Relaxed structures from a DFT study of these cases:
- H2 adsorbed on a full inhibitor layer of pyrrole (bound by pyrrole → C4H4N* + ½ H2; 4.6 per nm²) on bare Mo(110)
- the reaction C4H4N* + H2 → pyrrole + H* at a full inhibitor layer of pyrrole (bound by pyrrole → C4H4N* + ½ H2; 4.6 per nm²) on bare Mo(110)

They can include metastable forms and reference structures, such as a clean host or a free molecule. Learned potentials proposed many of the starting structures, and made any amorphous part.

A slab (C28H30Mo88N7), relaxed in r2SCAN+rVV10 with the first 44 atoms held:
153
Lattice="12.9631 0 0 -6.1003 11.8623 0 0 0 27.5" pbc="T T F"
Mo 6.482 0 6
Mo 9.15 0.539 6
Mo 11.819 1.078 6
Mo 1.525 1.618 6
Mo 4.194 2.157 6
Mo 6.863 2.696 6
Mo 9.532 3.235 6
Mo -0.762 3.774 6
Mo 1.906 4.314 6
Mo 4.575 4.853 6
Mo 7.244 5.392 6
Mo -3.05 5.931 6
Mo -0.381 6.47 6
Mo 2.288 7.01 6
Mo 4.957 7.549 6
Mo 7.625 8.088 6
Mo -2.669 8.627 6
Mo 0 9.166 6
Mo 2.669 9.706 6
Mo 5.338 10.245 6
Mo -4.957 10.784 6
Mo -2.288 11.323 6
Mo 0 0 8.223
Mo 2.669 0.539 8.223
Mo 5.338 1.078 8.223
Mo 8.007 1.618 8.223
Mo 10.676 2.157 8.223
Mo 0.381 2.696 8.223
Mo 3.05 3.235 8.223
Mo 5.719 3.774 8.223
Mo 8.388 4.314 8.223
Mo -1.906 4.853 8.223
Mo 0.763 5.392 8.223
Mo 3.431 5.931 8.223
Mo 6.1 6.47 8.223
Mo 8.769 7.01 8.223
Mo -1.525 7.549 8.223
Mo 1.144 8.088 8.223
Mo 3.813 8.627 8.223
Mo 6.482 9.166 8.223
Mo -3.813 9.706 8.223
Mo -1.144 10.245 8.223
Mo 1.525 10.784 8.223
Mo 4.194 11.323 8.223
Mo 9.155 0.543 10.436
Mo 1.535 1.588 10.434
Mo 6.842 2.707 10.435
Mo 9.905 5.933 10.369
Mo -0.003 9.172 10.415
Mo 5.337 10.273 10.406
Mo 11.81 1.076 10.484
Mo 4.174 2.145 10.461
Mo 9.521 3.222 10.483
Mo -0.758 3.783 10.458
Mo 1.908 4.302 10.499
Mo 4.56 4.864 10.451
Mo 7.235 5.368 10.462
Mo -0.381 6.46 10.454
Mo 2.275 7.016 10.451
Mo 4.941 7.555 10.481
Mo 7.62 8.083 10.466
Mo -2.663 8.635 10.471
Mo 2.678 9.718 10.475
Mo -4.954 10.766 10.45
Mo -2.282 11.291 10.486
Mo 0.389 11.86 10.458
Mo 8.782 6.981 12.542
Mo -1.505 7.548 12.519
Mo 1.512 10.768 12.544
Mo 2.61 0.528 12.57
Mo 10.671 2.103 12.626
Mo 0.351 2.719 12.615
Mo 3.01 3.207 12.618
Mo 5.641 3.756 12.599
Mo -1.941 4.889 12.566
Mo 1.131 8.099 12.606
Mo 3.882 8.674 12.632
Mo 6.522 9.183 12.574
Mo -1.16 10.292 12.629
Mo 6.867 11.785 12.617
Mo 5.344 1.062 12.687
Mo 7.966 1.642 12.66
Mo 8.474 4.312 12.653
Mo 3.376 5.934 12.672
Mo 4.194 11.32 12.722
Mo 0.732 5.448 12.816
Mo 6.118 6.448 12.753
Mo -3.783 9.557 12.864
H 0.105 0.852 14.286
N 1.899 2.119 14.312
N -0.96 3.023 14.334
N 7.655 3.329 14.403
N 3.178 7.692 14.401
C 1.257 0.813 14.504
N -2.24 9.777 14.522
C 6.269 3.663 14.648
C -0.961 4.428 14.562
C 7.764 6.553 14.624
C 1.812 8.068 14.646
C 5.561 2.388 14.73
H 0.071 4.797 14.714
H -1.801 7.656 14.702
C 8.522 7.813 14.666
C 6.211 8.198 14.683
C 7.504 8.888 14.689
C 6.573 1.34 14.781
C 7.871 1.976 14.768
C 3.379 6.352 14.795
C 1.076 6.815 14.79
N 6.382 6.801 14.767
N 3.922 10.987 14.819
C 2.073 5.755 14.896
C -1.543 8.672 15.023
H 1.788 11.01 15.007
H 8.148 5.661 15.109
C 11.108 2.459 15.197
H 5.337 8.611 15.169
H -2.329 11.804 15.202
H 6.385 0.403 15.281
H 11.01 1.383 15.284
H 4.638 2.274 15.279
H 6.077 4.492 15.326
H 4.286 6.063 15.31
H 1.667 8.895 15.331
H 7.645 9.742 15.341
H 8.712 1.673 15.371
H 0.163 6.765 15.362
H -3.61 7.866 15.354
C -1.894 10.832 15.352
C 2.388 2.485 15.539
H 1.886 4.862 15.474
H 5.95 10.922 15.455
C 2.743 10.987 15.52
H 2.991 3.373 15.643
C -1.901 4.674 15.623
C 4.921 10.94 15.768
C 1.404 0.505 15.891
C 10.52 3.46 15.996
H -2.101 5.639 16.07
C -0.855 9.019 16.173
C -1.071 10.395 16.375
H -5.14 11.519 16.387
C 2.114 1.526 16.504
H 9.768 3.294 16.752
H -0.256 8.366 16.789
C 2.974 10.943 16.879
C 4.385 10.922 17.037
H -0.683 11.001 17.179
H 2.413 1.576 17.541
H 2.851 8.076 17.495
H 2.226 10.925 17.657
H 2.646 7.417 17.777
H 4.936 10.892 17.965

A slab (C28H30Mo88N7), relaxed in r2SCAN+rVV10 with the first 44 atoms held:
153
Lattice="12.9631 0 0 -6.1003 11.8623 0 0 0 27.5" pbc="T T F"
Mo 6.482 0 6
Mo 9.15 0.539 6
Mo 11.819 1.078 6
Mo 1.525 1.618 6
Mo 4.194 2.157 6
Mo 6.863 2.696 6
Mo 9.532 3.235 6
Mo -0.762 3.774 6
Mo 1.906 4.314 6
Mo 4.575 4.853 6
Mo 7.244 5.392 6
Mo -3.05 5.931 6
Mo -0.381 6.47 6
Mo 2.288 7.01 6
Mo 4.957 7.549 6
Mo 7.625 8.088 6
Mo -2.669 8.627 6
Mo 0 9.166 6
Mo 2.669 9.706 6
Mo 5.338 10.245 6
Mo -4.957 10.784 6
Mo -2.288 11.323 6
Mo 0 0 8.223
Mo 2.669 0.539 8.223
Mo 5.338 1.078 8.223
Mo 8.007 1.618 8.223
Mo 10.676 2.157 8.223
Mo 0.381 2.696 8.223
Mo 3.05 3.235 8.223
Mo 5.719 3.774 8.223
Mo 8.388 4.314 8.223
Mo -1.906 4.853 8.223
Mo 0.763 5.392 8.223
Mo 3.431 5.931 8.223
Mo 6.1 6.47 8.223
Mo 8.769 7.01 8.223
Mo -1.525 7.549 8.223
Mo 1.144 8.088 8.223
Mo 3.813 8.627 8.223
Mo 6.482 9.166 8.223
Mo -3.813 9.706 8.223
Mo -1.144 10.245 8.223
Mo 1.525 10.784 8.223
Mo 4.194 11.323 8.223
Mo 9.154 0.543 10.436
Mo 1.535 1.589 10.434
Mo 6.843 2.706 10.435
Mo 9.905 5.934 10.368
Mo -0.002 9.172 10.416
Mo 5.337 10.273 10.406
Mo -4.953 10.766 10.45
Mo 11.81 1.076 10.484
Mo 4.174 2.145 10.461
Mo 9.521 3.222 10.483
Mo -0.758 3.784 10.458
Mo 1.908 4.302 10.498
Mo 4.56 4.864 10.451
Mo 7.234 5.367 10.461
Mo -0.382 6.46 10.454
Mo 2.274 7.016 10.452
Mo 4.941 7.555 10.482
Mo 7.619 8.084 10.466
Mo -2.663 8.634 10.471
Mo 2.679 9.718 10.476
Mo -2.282 11.291 10.486
Mo 0.389 11.859 10.459
Mo 8.78 6.982 12.542
Mo -1.506 7.549 12.518
Mo 1.513 10.769 12.544
Mo 2.609 0.529 12.569
Mo 10.672 2.104 12.625
Mo 0.353 2.72 12.616
Mo 3.009 3.208 12.618
Mo 5.641 3.756 12.598
Mo -1.942 4.889 12.565
Mo 1.13 8.1 12.608
Mo 3.883 8.674 12.633
Mo 6.521 9.185 12.572
Mo -1.162 10.293 12.629
Mo 6.866 11.786 12.616
Mo 5.344 1.063 12.687
Mo 7.965 1.642 12.658
Mo 8.473 4.313 12.652
Mo 3.374 5.934 12.672
Mo 4.195 11.323 12.723
Mo 0.731 5.45 12.817
Mo 6.116 6.448 12.753
Mo -3.784 9.556 12.867
H 0.108 0.852 14.286
N 1.897 2.123 14.311
N -0.96 3.025 14.334
N 7.654 3.334 14.404
N 3.179 7.691 14.402
C 1.26 0.814 14.502
N -2.241 9.78 14.528
C 6.268 3.668 14.647
C -0.961 4.43 14.562
C 7.761 6.557 14.622
C 1.814 8.07 14.648
C 5.56 2.391 14.728
H 0.071 4.8 14.713
H -1.804 7.661 14.717
C 8.518 7.817 14.663
C 6.207 8.202 14.682
C 7.501 8.892 14.686
C 6.574 1.345 14.782
C 7.87 1.982 14.768
C 3.377 6.351 14.796
C 1.075 6.817 14.79
N 6.378 6.805 14.765
N 3.926 10.997 14.819
C 2.071 5.756 14.897
C -1.549 8.677 15.038
H 1.792 11.017 15.011
H 8.145 5.667 15.11
C 11.11 2.46 15.197
H 5.334 8.615 15.168
H -2.32 11.814 15.191
H 6.388 0.407 15.281
H 11.011 1.384 15.282
H 4.637 2.278 15.277
H 6.075 4.494 15.327
H 4.286 6.059 15.307
H 1.674 8.895 15.336
H 7.641 9.746 15.337
C -1.885 10.842 15.345
H 8.715 1.677 15.365
H 0.162 6.769 15.362
H -3.616 7.87 15.354
C 2.386 2.488 15.539
H 1.882 4.863 15.474
H 5.956 10.93 15.451
C 2.748 10.989 15.523
H 2.987 3.378 15.645
C -1.899 4.675 15.625
C 4.927 10.944 15.766
C 1.41 0.504 15.888
C 10.523 3.461 15.999
H -2.098 5.639 16.073
C -0.851 9.031 16.18
C -1.057 10.411 16.367
H -5.131 11.516 16.383
C 2.117 1.526 16.502
H 9.772 3.294 16.756
H -0.255 8.38 16.799
C 2.982 10.933 16.88
C 4.393 10.912 17.036
H -0.663 11.024 17.164
H 2.417 1.575 17.539
H -3.569 9.513 17.493
H -4.206 9.213 17.736
H 2.235 10.904 17.659
H 4.946 10.877 17.962

A slab (C28H28Mo88N7), relaxed in r2SCAN+rVV10 with the first 44 atoms held:
151
Lattice="12.9631 0 0 -6.1003 11.8623 0 0 0 27.5" pbc="T T F"
Mo 6.482 0 6
Mo 9.15 0.539 6
Mo 11.819 1.078 6
Mo 1.525 1.618 6
Mo 4.194 2.157 6
Mo 6.863 2.696 6
Mo 9.532 3.235 6
Mo -0.762 3.774 6
Mo 1.906 4.314 6
Mo 4.575 4.853 6
Mo 7.244 5.392 6
Mo -3.05 5.931 6
Mo -0.381 6.47 6
Mo 2.288 7.01 6
Mo 4.957 7.549 6
Mo 7.625 8.088 6
Mo -2.669 8.627 6
Mo 0 9.166 6
Mo 2.669 9.706 6
Mo 5.338 10.245 6
Mo -4.957 10.784 6
Mo -2.288 11.323 6
Mo 0 0 8.223
Mo 2.669 0.539 8.223
Mo 5.338 1.078 8.223
Mo 8.007 1.618 8.223
Mo 10.676 2.157 8.223
Mo 0.381 2.696 8.223
Mo 3.05 3.235 8.223
Mo 5.719 3.774 8.223
Mo 8.388 4.314 8.223
Mo -1.906 4.853 8.223
Mo 0.763 5.392 8.223
Mo 3.431 5.931 8.223
Mo 6.1 6.47 8.223
Mo 8.769 7.01 8.223
Mo -1.525 7.549 8.223
Mo 1.144 8.088 8.223
Mo 3.813 8.627 8.223
Mo 6.482 9.166 8.223
Mo -3.813 9.706 8.223
Mo -1.144 10.245 8.223
Mo 1.525 10.784 8.223
Mo 4.194 11.323 8.223
Mo 9.154 0.543 10.436
Mo 1.535 1.589 10.434
Mo 6.843 2.706 10.435
Mo 9.905 5.934 10.369
Mo -0.002 9.172 10.416
Mo 5.337 10.273 10.406
Mo -4.954 10.766 10.449
Mo 11.81 1.076 10.484
Mo 4.174 2.146 10.461
Mo 9.52 3.222 10.483
Mo -0.758 3.783 10.458
Mo 1.907 4.302 10.498
Mo 4.56 4.864 10.451
Mo 7.234 5.367 10.462
Mo -0.381 6.46 10.454
Mo 2.275 7.017 10.452
Mo 4.941 7.555 10.481
Mo 7.619 8.084 10.467
Mo -2.662 8.635 10.471
Mo 2.679 9.718 10.476
Mo -2.281 11.291 10.486
Mo 0.389 11.859 10.459
Mo 8.78 6.982 12.542
Mo -1.505 7.549 12.519
Mo 1.512 10.768 12.545
Mo 2.61 0.529 12.569
Mo 10.671 2.105 12.625
Mo 0.353 2.717 12.614
Mo 3.009 3.209 12.618
Mo 5.643 3.755 12.599
Mo -1.942 4.891 12.566
Mo 1.13 8.098 12.607
Mo 3.883 8.676 12.634
Mo 6.522 9.184 12.573
Mo -1.16 10.292 12.63
Mo 6.867 11.787 12.617
Mo 5.343 1.063 12.688
Mo 7.965 1.642 12.659
Mo 8.472 4.314 12.653
Mo 3.375 5.933 12.67
Mo 4.195 11.322 12.722
Mo 0.73 5.449 12.818
Mo 6.116 6.45 12.754
Mo -3.784 9.559 12.863
H 0.107 0.849 14.289
N 1.895 2.124 14.312
N -0.961 3.022 14.331
N 7.65 3.333 14.404
N 3.172 7.7 14.403
C 1.26 0.814 14.504
N -2.243 9.781 14.521
C 6.265 3.667 14.65
C -0.955 4.428 14.556
C 7.761 6.555 14.625
C 1.807 8.073 14.649
C 5.557 2.391 14.73
H 0.08 4.791 14.706
H -1.807 7.661 14.702
C 8.517 7.815 14.667
C 6.206 8.199 14.682
C 7.499 8.89 14.688
C 6.57 1.344 14.783
C 7.867 1.98 14.767
C 3.375 6.359 14.793
C 1.072 6.819 14.792
N 6.378 6.801 14.766
N 3.924 11 14.819
C 2.07 5.761 14.898
C -1.549 8.676 15.024
H 1.789 11.022 15.003
H 8.145 5.664 15.11
C 11.108 2.463 15.197
H 5.332 8.611 15.169
H -2.332 11.809 15.2
H 6.383 0.407 15.283
H 11.006 1.388 15.286
H 4.633 2.276 15.277
H 6.072 4.495 15.327
H 4.285 6.07 15.303
H 1.66 8.904 15.329
H 7.638 9.745 15.339
H 8.71 1.678 15.368
H 0.156 6.766 15.36
H -3.615 7.87 15.356
C -1.899 10.836 15.352
C 2.383 2.491 15.539
H 1.884 4.868 15.477
H 5.952 10.931 15.46
C 2.744 10.992 15.518
H 2.983 3.381 15.644
C -1.893 4.68 15.617
C 4.921 10.945 15.77
C 1.41 0.506 15.891
C 10.524 3.468 15.994
H -2.089 5.646 16.063
C -0.863 9.023 16.176
C -1.079 10.398 16.377
H -5.129 11.517 16.387
C 2.115 1.53 16.504
H 9.771 3.307 16.751
H -0.269 8.368 16.794
C 2.972 10.935 16.876
C 4.382 10.913 17.038
H -0.693 11.006 17.182
H 2.416 1.581 17.54
H 2.222 10.907 17.652
H 4.93 10.878 17.967

A slab (C24H25Mo88N6), relaxed in r2SCAN+rVV10 with the first 44 atoms held:
143
Lattice="12.9631 0 0 -6.1003 11.8623 0 0 0 27.5" pbc="T T F"
Mo 6.482 0 6
Mo 9.15 0.539 6
Mo 11.819 1.078 6
Mo 1.525 1.618 6
Mo 4.194 2.157 6
Mo 6.863 2.696 6
Mo 9.532 3.235 6
Mo -0.762 3.774 6
Mo 1.906 4.314 6
Mo 4.575 4.853 6
Mo 7.244 5.392 6
Mo -3.05 5.931 6
Mo -0.381 6.47 6
Mo 2.288 7.01 6
Mo 4.957 7.549 6
Mo 7.625 8.088 6
Mo -2.669 8.627 6
Mo 0 9.166 6
Mo 2.669 9.706 6
Mo 5.338 10.245 6
Mo -4.957 10.784 6
Mo -2.288 11.323 6
Mo 0 0 8.223
Mo 2.669 0.539 8.223
Mo 5.338 1.078 8.223
Mo 8.007 1.618 8.223
Mo 10.676 2.157 8.223
Mo 0.381 2.696 8.223
Mo 3.05 3.235 8.223
Mo 5.719 3.774 8.223
Mo 8.388 4.314 8.223
Mo -1.906 4.853 8.223
Mo 0.763 5.392 8.223
Mo 3.431 5.931 8.223
Mo 6.1 6.47 8.223
Mo 8.769 7.01 8.223
Mo -1.525 7.549 8.223
Mo 1.144 8.088 8.223
Mo 3.813 8.627 8.223
Mo 6.482 9.166 8.223
Mo -3.813 9.706 8.223
Mo -1.144 10.245 8.223
Mo 1.525 10.784 8.223
Mo 4.194 11.323 8.223
Mo 9.165 0.549 10.43
Mo 6.851 2.703 10.435
Mo -0.771 3.78 10.442
Mo 9.907 5.921 10.377
Mo -0.396 6.471 10.444
Mo 2.274 7.027 10.44
Mo 7.599 8.077 10.446
Mo -0.011 9.175 10.406
Mo 5.323 10.27 10.421
Mo -2.277 11.301 10.44
Mo 6.497 0.005 10.462
Mo 11.826 1.089 10.502
Mo 1.526 1.607 10.459
Mo 4.174 2.135 10.479
Mo 9.523 3.222 10.482
Mo 1.915 4.292 10.488
Mo 4.567 4.862 10.454
Mo 7.232 5.37 10.462
Mo 4.934 7.55 10.493
Mo -2.67 8.619 10.456
Mo 2.683 9.718 10.49
Mo -4.939 10.774 10.469
Mo 8.79 6.965 12.526
Mo -1.523 7.516 12.528
Mo 1.53 10.807 12.533
Mo 2.693 0.434 12.634
Mo 10.696 2.088 12.643
Mo 3.032 3.184 12.608
Mo 5.669 3.753 12.611
Mo -1.943 4.864 12.576
Mo 1.117 8.108 12.635
Mo 6.513 9.154 12.574
Mo -1.206 10.245 12.572
Mo 6.879 11.792 12.595
Mo 5.351 1.071 12.69
Mo 7.979 1.637 12.658
Mo 0.313 2.822 12.743
Mo 8.468 4.3 12.653
Mo 0.781 5.421 12.669
Mo 3.38 5.944 12.685
Mo 3.862 8.634 12.681
Mo -3.825 9.604 12.707
Mo 4.197 11.314 12.729
Mo 6.139 6.443 12.763
H 0.337 9.683 13.576
N 1.712 2.136 14.324
C 1.406 0.719 14.435
N 7.691 3.3 14.423
H 0.267 0.517 14.455
N -1.116 2.983 14.475
H -1.008 5.155 14.513
N 3.203 7.535 14.494
C 6.311 3.644 14.663
C 7.928 6.542 14.679
C 0.998 6.808 14.743
C 8.652 7.808 14.67
C 1.852 7.981 14.667
C 6.328 8.134 14.673
C 7.609 8.864 14.65
C 6.585 1.324 14.806
C 7.892 1.946 14.78
C 5.591 2.384 14.759
C 1.903 5.662 14.803
C 3.27 6.163 14.824
N 6.536 6.747 14.781
N 3.958 10.86 14.815
C -1.568 4.263 14.853
H 1.834 11.014 15.002
H 8.332 5.643 15.129
H -3.397 7.922 15.241
H 5.449 8.527 15.167
H 6.381 0.384 15.298
H 8.761 1.635 15.339
H 4.655 2.284 15.281
H 6.124 4.497 15.309
H 1.584 4.757 15.3
H 0.07 6.819 15.302
H 1.725 8.833 15.324
H 7.709 9.727 15.298
H 11.498 1.063 15.365
C 11.329 2.126 15.416
C 2.412 2.479 15.449
H 4.114 5.775 15.382
H 5.983 10.687 15.467
C 2.781 10.929 15.521
C 2.06 0.269 15.636
H 2.806 3.473 15.585
C 4.951 10.746 15.768
C 10.685 4.179 16.049
H -4.095 11.13 16.035
C 2.655 1.362 16.246
C 10.634 2.827 16.396
H 10.269 5.015 16.592
C 3.008 10.867 16.878
C 4.414 10.755 17.035
H 3.231 1.358 17.159
H 10.147 2.382 17.251
H 2.26 10.89 17.655
H 4.964 10.687 17.962

A slab (C24H25Mo88N6), relaxed in r2SCAN+rVV10 with the first 44 atoms held:
143
Lattice="12.9631 0 0 -6.1003 11.8623 0 0 0 27.5" pbc="T T F"
Mo 6.482 0 6
Mo 9.15 0.539 6
Mo 11.819 1.078 6
Mo 1.525 1.618 6
Mo 4.194 2.157 6
Mo 6.863 2.696 6
Mo 9.532 3.235 6
Mo -0.762 3.774 6
Mo 1.906 4.314 6
Mo 4.575 4.853 6
Mo 7.244 5.392 6
Mo -3.05 5.931 6
Mo -0.381 6.47 6
Mo 2.288 7.01 6
Mo 4.956 7.549 6
Mo 7.625 8.088 6
Mo -2.669 8.627 6
Mo 0 9.166 6
Mo 2.669 9.706 6
Mo 5.338 10.245 6
Mo -4.956 10.784 6
Mo -2.288 11.323 6
Mo 0 0 8.223
Mo 2.669 0.539 8.223
Mo 5.338 1.078 8.223
Mo 8.007 1.618 8.223
Mo 10.676 2.157 8.223
Mo 0.381 2.696 8.223
Mo 3.05 3.235 8.223
Mo 5.719 3.774 8.223
Mo 8.388 4.314 8.223
Mo -1.906 4.853 8.223
Mo 0.763 5.392 8.223
Mo 3.431 5.931 8.223
Mo 6.1 6.47 8.223
Mo 8.769 7.01 8.223
Mo -1.525 7.549 8.223
Mo 1.144 8.088 8.223
Mo 3.813 8.627 8.223
Mo 6.482 9.166 8.223
Mo -3.813 9.706 8.223
Mo -1.144 10.245 8.223
Mo 1.525 10.784 8.223
Mo 4.194 11.323 8.223
Mo 9.163 0.542 10.433
Mo 6.848 2.698 10.434
Mo -0.771 3.783 10.444
Mo 9.901 5.921 10.393
Mo -0.398 6.465 10.432
Mo 2.279 7.023 10.431
Mo -0.011 9.175 10.413
Mo 5.335 10.271 10.42
Mo -2.26 11.305 10.445
Mo 6.498 0.002 10.452
Mo 11.822 1.092 10.499
Mo 1.528 1.608 10.457
Mo 4.176 2.139 10.475
Mo 9.519 3.221 10.484
Mo 1.913 4.292 10.489
Mo 4.567 4.86 10.455
Mo 7.229 5.369 10.469
Mo 4.936 7.551 10.493
Mo 7.596 8.076 10.451
Mo -2.675 8.614 10.46
Mo 2.684 9.713 10.484
Mo -4.947 10.775 10.457
Mo 1.52 10.768 12.542
Mo 2.675 0.469 12.617
Mo 7.971 1.617 12.649
Mo 10.688 2.091 12.638
Mo 3.02 3.204 12.616
Mo 5.663 3.736 12.617
Mo -1.942 4.878 12.577
Mo 8.779 6.939 12.559
Mo -1.544 7.543 12.561
Mo 1.109 8.108 12.59
Mo 6.547 9.129 12.596
Mo -1.152 10.246 12.575
Mo 6.882 11.795 12.597
Mo 5.332 1.041 12.689
Mo 0.307 2.821 12.742
Mo 8.451 4.296 12.662
Mo 0.772 5.438 12.662
Mo 3.376 5.94 12.685
Mo 3.855 8.657 12.657
Mo -3.836 9.655 12.667
Mo 4.225 11.311 12.724
Mo 6.112 6.432 12.771
H -2.148 9.123 13.731
N 1.707 2.153 14.333
N 7.644 3.275 14.417
N 3.092 7.645 14.437
H 0.27 0.516 14.453
C 1.407 0.735 14.452
N -1.129 2.978 14.473
H -1.032 5.15 14.513
C 1.728 8.063 14.643
C 6.345 8.082 14.649
C 7.689 8.722 14.636
C 6.262 3.6 14.674
C 0.925 6.85 14.728
C 8.633 7.582 14.745
C 6.57 1.287 14.818
C 7.867 1.923 14.772
C 5.564 2.331 14.773
C -1.592 4.255 14.848
C 1.864 5.739 14.819
C 3.214 6.281 14.807
C 7.839 6.392 14.759
N 6.467 6.677 14.796
N 4.004 10.868 14.809
H 1.882 11.054 14.99
H 8.18 5.443 15.149
H 5.505 8.53 15.168
H 6.381 0.342 15.306
H 8.747 1.63 15.324
H 4.622 2.215 15.281
H 6.061 4.453 15.316
H 1.577 4.834 15.334
H -0.017 6.834 15.263
H -3.385 7.655 15.267
H 1.586 8.895 15.321
H 7.838 9.585 15.278
H 11.5 1.056 15.367
C 11.322 2.118 15.414
H 4.064 5.953 15.394
C 2.382 2.512 15.466
H 6.026 10.653 15.464
C 2.825 10.937 15.511
H 2.776 3.508 15.593
C 2.019 0.306 15.681
C 4.992 10.72 15.762
C 10.659 4.167 16.042
H -4.15 11.172 16.09
C 2.602 1.406 16.287
C 10.619 2.815 16.392
H 10.233 5 16.582
C 3.044 10.837 16.866
C 4.448 10.704 17.027
H 3.152 1.416 17.216
H 10.135 2.368 17.247
H 2.293 10.852 17.641
H 4.992 10.61 17.954

A slab (C28H28Mo88N7), relaxed in r2SCAN+rVV10 with the first 44 atoms held:
151
Lattice="12.9631 0 0 -6.1003 11.8623 0 0 0 27.5" pbc="T T F"
Mo 6.482 0 6
Mo 9.15 0.539 6
Mo 11.819 1.078 6
Mo 1.525 1.618 6
Mo 4.194 2.157 6
Mo 6.863 2.696 6
Mo 9.532 3.235 6
Mo -0.762 3.774 6
Mo 1.906 4.314 6
Mo 4.575 4.853 6
Mo 7.244 5.392 6
Mo -3.05 5.931 6
Mo -0.381 6.47 6
Mo 2.288 7.01 6
Mo 4.957 7.549 6
Mo 7.625 8.088 6
Mo -2.669 8.627 6
Mo 0 9.166 6
Mo 2.669 9.706 6
Mo 5.338 10.245 6
Mo -4.957 10.784 6
Mo -2.288 11.323 6
Mo 0 0 8.223
Mo 2.669 0.539 8.223
Mo 5.338 1.078 8.223
Mo 8.007 1.618 8.223
Mo 10.676 2.157 8.223
Mo 0.381 2.696 8.223
Mo 3.05 3.235 8.223
Mo 5.719 3.774 8.223
Mo 8.388 4.314 8.223
Mo -1.906 4.853 8.223
Mo 0.763 5.392 8.223
Mo 3.431 5.931 8.223
Mo 6.1 6.47 8.223
Mo 8.769 7.01 8.223
Mo -1.525 7.549 8.223
Mo 1.144 8.088 8.223
Mo 3.813 8.627 8.223
Mo 6.482 9.166 8.223
Mo -3.813 9.706 8.223
Mo -1.144 10.245 8.223
Mo 1.525 10.784 8.223
Mo 4.194 11.323 8.223
Mo 9.16 0.544 10.438
Mo 1.534 1.592 10.434
Mo 6.849 2.697 10.428
Mo 4.551 4.841 10.413
Mo 9.898 5.944 10.384
Mo 7.619 8.09 10.423
Mo 0.004 9.172 10.405
Mo 5.346 10.266 10.425
Mo 11.813 1.074 10.49
Mo 4.173 2.141 10.468
Mo 9.529 3.224 10.478
Mo -0.758 3.793 10.457
Mo 1.905 4.313 10.499
Mo 7.237 5.378 10.466
Mo -0.388 6.475 10.464
Mo 2.275 7.022 10.456
Mo 4.956 7.551 10.479
Mo -2.65 8.638 10.477
Mo 2.676 9.726 10.467
Mo -4.944 10.773 10.459
Mo -2.274 11.309 10.47
Mo 0.375 11.851 10.476
Mo -1.507 7.58 12.529
Mo 1.526 10.771 12.544
Mo 2.611 0.528 12.596
Mo 10.666 2.114 12.633
Mo 0.349 2.745 12.604
Mo 3.006 3.205 12.616
Mo 5.658 3.767 12.595
Mo 8.476 4.325 12.627
Mo -1.917 4.899 12.559
Mo 6.113 6.374 12.608
Mo 8.774 6.972 12.627
Mo 1.136 8.092 12.608
Mo 3.912 8.644 12.634
Mo 6.52 9.159 12.629
Mo 6.856 11.796 12.625
Mo 5.349 1.081 12.694
Mo 7.975 1.634 12.654
Mo 3.435 5.916 12.67
Mo -3.794 9.662 12.694
Mo -1.151 10.277 12.728
Mo 4.195 11.317 12.727
Mo 0.75 5.493 12.834
H 0.033 1.029 14.182
N 1.944 2.144 14.316
N -0.954 3.092 14.326
N 7.658 3.405 14.405
N 7.02 7.118 14.426
N 3.412 7.64 14.417
C 1.16 0.912 14.508
C -0.927 4.494 14.568
C 2.049 8.074 14.605
C 5.565 2.458 14.74
C 6.276 3.73 14.651
H 0.115 4.852 14.706
C 6.679 8.486 14.688
C 6.573 1.406 14.785
C 7.873 2.045 14.759
C 3.539 6.291 14.796
C 1.243 6.849 14.757
C 8.386 6.92 14.751
C -3.954 8.222 14.811
C 7.94 9.213 14.777
N -1.327 10.322 14.843
N 3.884 11 14.809
C 2.202 5.743 14.857
H 1.748 11.073 14.993
H 3.512 0.148 15.162
C 11.127 2.532 15.205
H 6.376 0.479 15.305
H 11.014 1.455 15.283
H 4.643 2.332 15.286
H 6.085 4.569 15.314
H 4.404 5.95 15.35
H 8.702 6.021 15.264
H -2.998 8.415 15.285
H -0.145 8.635 15.344
H 5.824 8.67 15.331
H 1.942 8.89 15.314
H -4.903 10.156 15.293
H 8.712 1.749 15.369
H 1.971 4.861 15.437
H 0.371 6.844 15.401
H 5.905 10.866 15.444
C 2.704 11.039 15.506
C 2.36 2.522 15.566
C -2.075 11.183 15.619
H 3.037 3.351 15.688
C -1.83 4.743 15.657
C -0.78 9.408 15.719
C 4.879 10.931 15.761
C 1.134 0.686 15.916
C 10.573 3.534 16.027
H -1.989 5.708 16.118
H -5.558 11.797 16.412
C 1.884 1.667 16.546
H 9.836 3.371 16.798
C -2.005 10.826 16.947
C 2.928 11.001 16.865
C -1.172 9.68 17.012
C 4.338 10.941 17.029
H 2.079 1.757 17.604
H 2.173 11.004 17.636
H -2.487 11.331 17.77
H -0.888 9.126 17.895
H 4.884 10.903 17.959
